Relaxed surfaces of TiSn2O6 (Pbcn)

Miller indices refer to the conventional cell with roughly a = 14.0 Å, b = 5.7 Å, c = 5.1 Å. A slab's termination, or an adsorbate's site, needn't be the most stable one. Unless it was free, the lattice is the bulk crystal's, which may come from another functional.

A (311) slab (96 O, 32 Sn and 16 Ti atoms), relaxed in r2SCAN:
144
Lattice="7.6373 0 0 2.6669 18.061 0 0 0 26.2433" pbc="T T F"
O 2.121 11.016 7.381
O 6.357 4.918 7.517
O 5.506 17.001 7.636
O 3.362 13.58 7.747
O 4.012 1.334 7.801
O 3.323 4.279 7.827
O 7.298 7.522 7.928
O 6.721 10.219 7.948
O 2.75 16.347 7.971
O 7.95 13.199 8.319
O 1.114 1.094 8.436
O 4.489 7.184 8.436
Sn 3.684 11.706 8.42
Sn 2.607 2.578 8.485
Sn 7.877 5.691 8.54
Ti 6.024 8.64 8.471
Sn 9.492 14.628 8.466
O 7.679 15.765 8.503
Ti 6.975 17.762 8.517
O 0.791 3.654 8.67
O 4.14 9.646 8.657
Sn 8.312 11.154 8.722
Sn 4.824 5.172 8.762
Ti 4.11 17.151 8.772
Sn 6.345 14.319 9.022
Sn 7.074 2.176 9.053
Ti 2.989 8.218 9.158
O 6.086 0.409 9.333
O 1.939 6.491 9.324
O 5.423 12.488 9.254
O 1.434 9.26 9.532
O 5.441 3.242 9.562
O 4.743 15.358 9.651
O 2.36 11.899 9.929
O 5.894 17.83 9.968
O 6.584 5.711 10.121
O 6.298 8.646 10.333
O 2.868 2.567 10.493
O 9.703 14.683 10.489
O 3.887 5.108 10.711
O 7.5 11.117 10.664
O 3.299 17.091 10.715
O 3.416 7.922 10.911
O 6.986 13.997 10.935
O 7.6 1.938 10.994
Ti 2.424 6.127 11.322
Sn 8.087 9.21 11.328
Sn 6.698 0.099 11.366
Sn 4.618 3.216 11.442
O 4.558 10.774 11.404
Sn 5.974 12.249 11.357
Ti 3.818 15.307 11.358
O 1.156 4.744 11.496
O 7.985 16.637 11.56
O 8.382 7.218 11.708
O 4.231 13.417 11.657
O 4.987 1.236 11.825
Ti 7.027 5.803 11.907
Sn 4.979 8.851 11.874
Sn 2.833 11.908 11.868
Ti 8.461 14.805 11.949
Sn 6.253 17.794 11.942
Sn 1.509 2.802 11.987
O 1.992 10.074 12.311
O 6.146 4.113 12.386
O 5.258 16.036 12.385
O 5.597 6.908 12.486
O 2.03 0.867 12.567
O 8.903 12.95 12.598
O 6.703 9.462 12.846
O 2.5 15.374 12.858
O 3.258 3.347 13.035
O 2.843 6.243 13.209
O 7.036 0.129 13.397
O 6.269 12.278 13.385
O 7.503 14.702 13.646
O 4.072 8.724 13.676
O 0.504 2.682 13.757
O 7.593 5.478 13.858
O 3.511 11.616 13.858
O 6.776 17.578 13.932
Ti 6.712 3.788 14.337
Sn 4.593 6.788 14.257
Sn 2.515 9.858 14.301
Ti 7.945 12.847 14.294
Sn 1.123 0.739 14.37
O 8.752 8.355 14.418
Sn 5.935 15.744 14.375
O 5.357 2.373 14.535
O 4.538 14.235 14.587
O 4.946 4.847 14.747
O 8.421 11.015 14.683
Sn 1.484 6.375 14.801
O 4.21 16.878 14.839
Sn 5.652 0.381 14.916
Ti 3.677 3.464 14.921
Sn 7.041 9.491 14.878
Ti 4.951 12.344 14.885
Sn 2.794 15.403 14.886
O 6.139 7.652 15.249
O 2.686 1.668 15.333
O 9.42 13.654 15.308
O 2.214 4.483 15.532
O 5.47 10.561 15.528
O 8.906 16.535 15.579
O 3.234 7.023 15.751
O 6.703 12.969 15.755
O 7.441 0.945 15.911
O 7.155 3.88 16.122
O 2.874 9.822 16.275
O 6.408 15.753 16.314
O 4.025 12.294 16.592
O 4.667 0.33 16.711
O 8.298 6.349 16.681
O 4.163 3.1 16.919
O 7.652 9.182 16.911
O 3.346 15.164 16.989
Ti 3.112 1.373 17.085
Sn 6.665 7.415 17.191
Sn 2.423 13.333 17.222
Sn 1.277 4.419 17.481
Ti 4.659 10.501 17.471
Sn 8.094 16.497 17.521
O 5.311 5.937 17.573
O 4.628 18.005 17.586
Sn 5.862 3.899 17.704
Ti 1.794 9.89 17.726
O 8.727 11.887 17.74
Ti 7.715 0.95 17.772
O 1.613 2.407 17.807
Sn 3.494 7.012 17.758
O 4.987 8.497 17.807
Sn 6.914 13.024 17.778
Sn 5.084 15.946 17.824
O 8.456 14.453 17.924
O 6.441 2.069 18.315
O 6.019 11.304 18.273
O 9.684 17.433 18.295
O 2.779 5.312 18.416
O 2.09 8.257 18.442
O 5.407 14.072 18.496
O 3.263 10.651 18.607
O 7.382 4.672 18.726
O 6.648 16.636 18.862

A (310) slab (72 O, 24 Sn and 12 Ti atoms), relaxed in r2SCAN:
108
Lattice="5.1217 0 0 0 22.0263 0 0 0 24.5004" pbc="T T F"
O 0.25 1.72 7.444
O 2.192 5.404 7.383
O 2.311 12.734 7.444
O 0.369 16.417 7.383
O 0.277 9.042 7.561
O 2.284 20.055 7.561
O 2.886 2.635 8.107
O 4.797 13.648 8.107
Sn 3.864 0.789 8.24
Sn 3.718 4.492 8.165
O 4.649 6.427 8.166
O 2.966 9.953 8.157
Sn 3.819 11.802 8.24
Sn 3.965 15.505 8.165
O 3.034 17.441 8.166
O 4.717 20.966 8.157
Ti 3.998 8.215 8.338
Ti 3.685 19.228 8.338
O 2.08 0.269 8.994
O 0.337 4.058 9.03
O 2.182 7.761 9.017
Ti 1.318 9.508 9.043
O 0.481 11.282 8.994
O 2.224 15.071 9.03
O 0.379 18.774 9.017
Ti 1.243 20.521 9.043
Sn 1.275 5.946 9.133
Sn 1.286 16.959 9.133
Sn 1.209 2.215 9.183
Sn 1.352 13.228 9.183
O 4.753 8.666 9.925
O 2.93 19.679 9.925
O 4.645 1.357 10.04
O 2.885 4.942 9.963
O 3.037 12.37 10.04
O 4.798 15.955 9.963
O 2.065 9.766 10.918
O 0.496 20.779 10.918
O 2.168 2.389 11.028
O 0.346 6.133 10.978
O 0.393 13.403 11.028
O 2.215 17.146 10.978
Sn 3.809 5.181 11.745
Sn 3.758 8.912 11.702
Sn 3.874 16.194 11.745
Sn 3.925 19.925 11.702
Ti 3.829 1.595 11.759
O 4.755 3.395 11.834
O 2.91 7.078 11.79
O 4.605 10.853 11.812
Ti 3.854 12.608 11.759
O 2.928 14.408 11.834
O 4.773 18.091 11.79
O 3.077 21.866 11.812
O 0.367 1.145 12.667
Ti 1.293 2.945 12.741
O 2.045 4.7 12.689
O 0.349 8.475 12.711
O 2.194 12.159 12.667
Ti 1.268 13.958 12.741
O 0.516 15.714 12.689
O 2.212 19.488 12.711
Sn 1.197 6.641 12.798
Sn 1.248 10.372 12.755
Sn 1.364 17.654 12.798
Sn 1.313 21.385 12.755
O 2.954 2.15 13.472
O 2.907 9.42 13.522
O 4.729 13.164 13.472
O 4.776 20.433 13.522
O 4.626 5.787 13.582
O 3.057 16.8 13.582
O 0.477 3.183 14.46
O 0.324 10.611 14.537
O 2.084 14.196 14.46
O 2.237 21.625 14.537
O 2.192 6.887 14.575
O 0.369 17.9 14.575
Sn 3.913 2.325 15.317
Sn 3.77 13.338 15.317
Sn 3.836 9.607 15.367
Sn 3.847 20.62 15.367
O 4.785 0.482 15.47
O 3.042 4.271 15.506
Ti 3.879 6.045 15.458
O 4.743 7.792 15.484
O 2.898 11.495 15.47
O 4.641 15.284 15.506
Ti 3.804 17.058 15.458
O 2.939 18.806 15.484
Ti 1.437 7.338 16.163
Ti 1.124 18.351 16.163
Sn 1.404 0.048 16.335
Sn 1.258 3.751 16.26
O 0.405 5.6 16.344
O 2.088 9.126 16.334
Sn 1.157 11.061 16.335
Sn 1.303 14.764 16.26
O 2.156 16.613 16.344
O 0.473 20.139 16.334
O 2.236 1.905 16.394
O 0.325 12.918 16.394
O 2.837 6.511 16.939
O 4.845 17.524 16.939
O 4.872 2.819 17.057
O 4.753 10.149 17.117
O 2.811 13.833 17.057
O 2.929 21.162 17.117

A (010) slab (48 O, 16 Sn and 8 Ti atoms), relaxed in r2SCAN:
72
Lattice="5.1217 0 0 0 14.0103 0 0 0 24.8887" pbc="T T F"
O 4.989 3.528 7.276
O 2.694 10.482 7.276
O 2.712 5.95 7.408
O 4.971 8.06 7.408
O 2.821 1.162 7.466
O 4.862 12.848 7.466
Ti 1.28 7.005 7.935
Sn 1.277 2.333 7.967
Sn 1.284 11.677 7.967
Sn 3.893 4.723 8.54
Sn 3.79 9.288 8.54
Ti 3.841 0 8.551
O 0.293 1.028 9.046
O 0.439 5.811 9.026
O 2.122 8.199 9.026
O 2.268 12.982 9.046
O 2.285 3.609 9.078
O 0.276 10.401 9.078
O 4.815 3.575 10.145
O 2.868 10.435 10.145
O 2.909 1.026 10.214
O 4.774 12.985 10.214
O 3.063 5.773 10.296
O 4.62 8.237 10.296
Ti 1.28 0 10.556
Sn 1.333 4.704 10.638
Sn 1.228 9.306 10.638
Sn 3.894 2.288 11.438
Sn 3.788 11.722 11.438
Ti 3.841 7.005 11.513
O 0.516 1.224 11.774
O 0.363 5.988 11.846
O 2.197 8.022 11.846
O 2.045 12.787 11.774
O 2.236 3.413 11.9
O 0.325 10.598 11.9
O 4.797 3.413 12.989
O 2.924 5.988 13.043
O 4.758 8.022 13.043
O 2.886 10.598 12.989
O 3.077 1.224 13.115
O 4.605 12.787 13.115
Ti 1.28 7.005 13.376
Sn 1.334 2.288 13.45
Sn 1.227 11.722 13.45
Ti 3.841 0 14.333
Sn 3.894 4.704 14.251
Sn 3.789 9.306 14.251
O 0.502 5.773 14.593
O 2.059 8.237 14.593
O 0.348 1.026 14.675
O 2.254 3.575 14.744
O 0.307 10.435 14.744
O 2.213 12.985 14.675
O 2.854 1.028 15.842
O 4.846 3.609 15.811
O 2.837 10.401 15.811
O 4.829 12.982 15.842
O 2.999 5.811 15.863
O 4.683 8.199 15.863
Ti 1.28 0 16.338
Sn 1.332 4.723 16.349
Sn 1.229 9.288 16.349
Sn 3.838 2.333 16.922
Sn 3.845 11.677 16.922
Ti 3.841 7.005 16.953
O 0.26 1.162 17.423
O 2.301 12.848 17.423
O 0.151 5.95 17.481
O 2.41 8.06 17.481
O 2.428 3.528 17.613
O 0.133 10.482 17.613

A (210) slab (72 O, 24 Sn and 12 Ti atoms), relaxed in r2SCAN:
108
Lattice="5.1217 0 0 0 18.0187 0 0 0 27.9272" pbc="T T F"
O 1.802 10.096 7.115
O 4.887 15.662 7.647
O 0.343 0.615 7.657
O 3.054 6.936 7.656
O 0.961 13.141 7.797
Sn 1.853 8.401 8.003
Ti 1.028 11.434 8.217
Sn 4.06 17.367 8.172
O 4.585 10.599 8.52
O 3.069 1.329 8.642
O 2.372 4.063 8.561
Sn 1.233 14.917 8.738
O 2.226 16.788 8.726
Ti 3.751 2.999 9.102
O 0.337 7.757 9.126
O 4.812 4.808 9.244
Sn 1.326 0.629 9.435
O 2.983 14.127 9.383
Sn 3.82 6.512 9.479
O 0.434 2.49 9.733
O 2.001 11.263 9.807
O 2.8 8.558 9.878
O 4.829 17.505 10.045
Ti 1.305 4.185 10.081
Sn 3.793 10.371 10.319
O 2.064 6.014 10.422
O 0.362 14.799 10.578
O 2.985 3.193 10.756
O 4.631 12.17 10.853
Ti 3.764 13.97 10.951
Sn 1.2 7.801 11.111
O 2.217 0.45 11.292
O 0.33 9.625 11.272
O 4.545 6.853 11.457
O 2.921 15.63 11.619
Sn 1.213 11.519 11.777
Sn 3.884 17.387 11.822
O 2.174 13.256 11.948
O 0.53 4.089 11.969
O 2.874 10.347 12.178
O 4.802 1.22 12.258
Ti 1.226 14.962 12.438
Sn 3.967 3.025 12.507
O 0.518 16.726 12.668
O 2.187 7.638 12.851
O 4.751 14.058 12.91
O 3.108 4.938 13.055
Sn 1.346 0.58 13.248
Ti 3.853 6.646 13.266
O 2.248 2.424 13.442
O 0.298 11.284 13.558
O 3.077 17.635 13.733
O 4.742 8.4 13.827
Sn 1.359 4.262 13.899
Sn 3.763 10.194 14.028
O 0.38 6.056 14.1
O 2.045 14.84 14.195
O 4.824 3.172 14.369
O 2.874 12.032 14.486
Ti 1.269 7.81 14.661
Sn 3.776 13.877 14.679
O 2.013 9.518 14.872
O 0.371 0.398 15.017
O 2.934 6.818 15.076
O 4.603 15.749 15.259
Sn 1.155 11.431 15.42
Ti 3.896 17.512 15.489
O 2.248 4.109 15.749
O 0.32 13.236 15.67
O 2.948 1.2 15.979
O 4.592 10.368 15.958
Sn 1.237 15.088 16.105
Sn 3.909 2.937 16.15
O 2.201 16.845 16.309
O 0.577 7.603 16.47
O 2.905 14.006 16.635
O 4.792 4.832 16.655
Sn 3.921 6.655 16.816
Ti 1.357 0.486 16.977
O 0.491 2.286 17.075
O 2.137 11.263 17.171
O 4.76 17.676 17.349
O 3.057 8.442 17.506
Sn 1.329 4.085 17.609
Ti 3.817 10.271 17.846
O 0.292 14.97 17.882
O 2.322 5.898 18.05
O 3.121 3.193 18.12
O 4.688 11.966 18.195
Sn 1.302 7.944 18.448
O 2.139 0.329 18.545
Sn 3.796 13.827 18.492
O 0.309 9.648 18.683
O 4.785 6.7 18.801
Ti 1.371 11.458 18.825
O 2.896 15.687 19.201
Sn 3.889 17.558 19.189
O 2.053 13.128 19.285
O 0.536 3.858 19.408
O 2.75 10.393 19.366
Ti 4.094 3.022 19.711
Sn 1.062 15.108 19.756
Sn 3.269 6.055 19.924
O 4.161 1.316 20.131
O 2.068 7.521 20.271
O 4.779 13.841 20.27
O 0.234 16.813 20.28
O 3.32 4.36 20.812
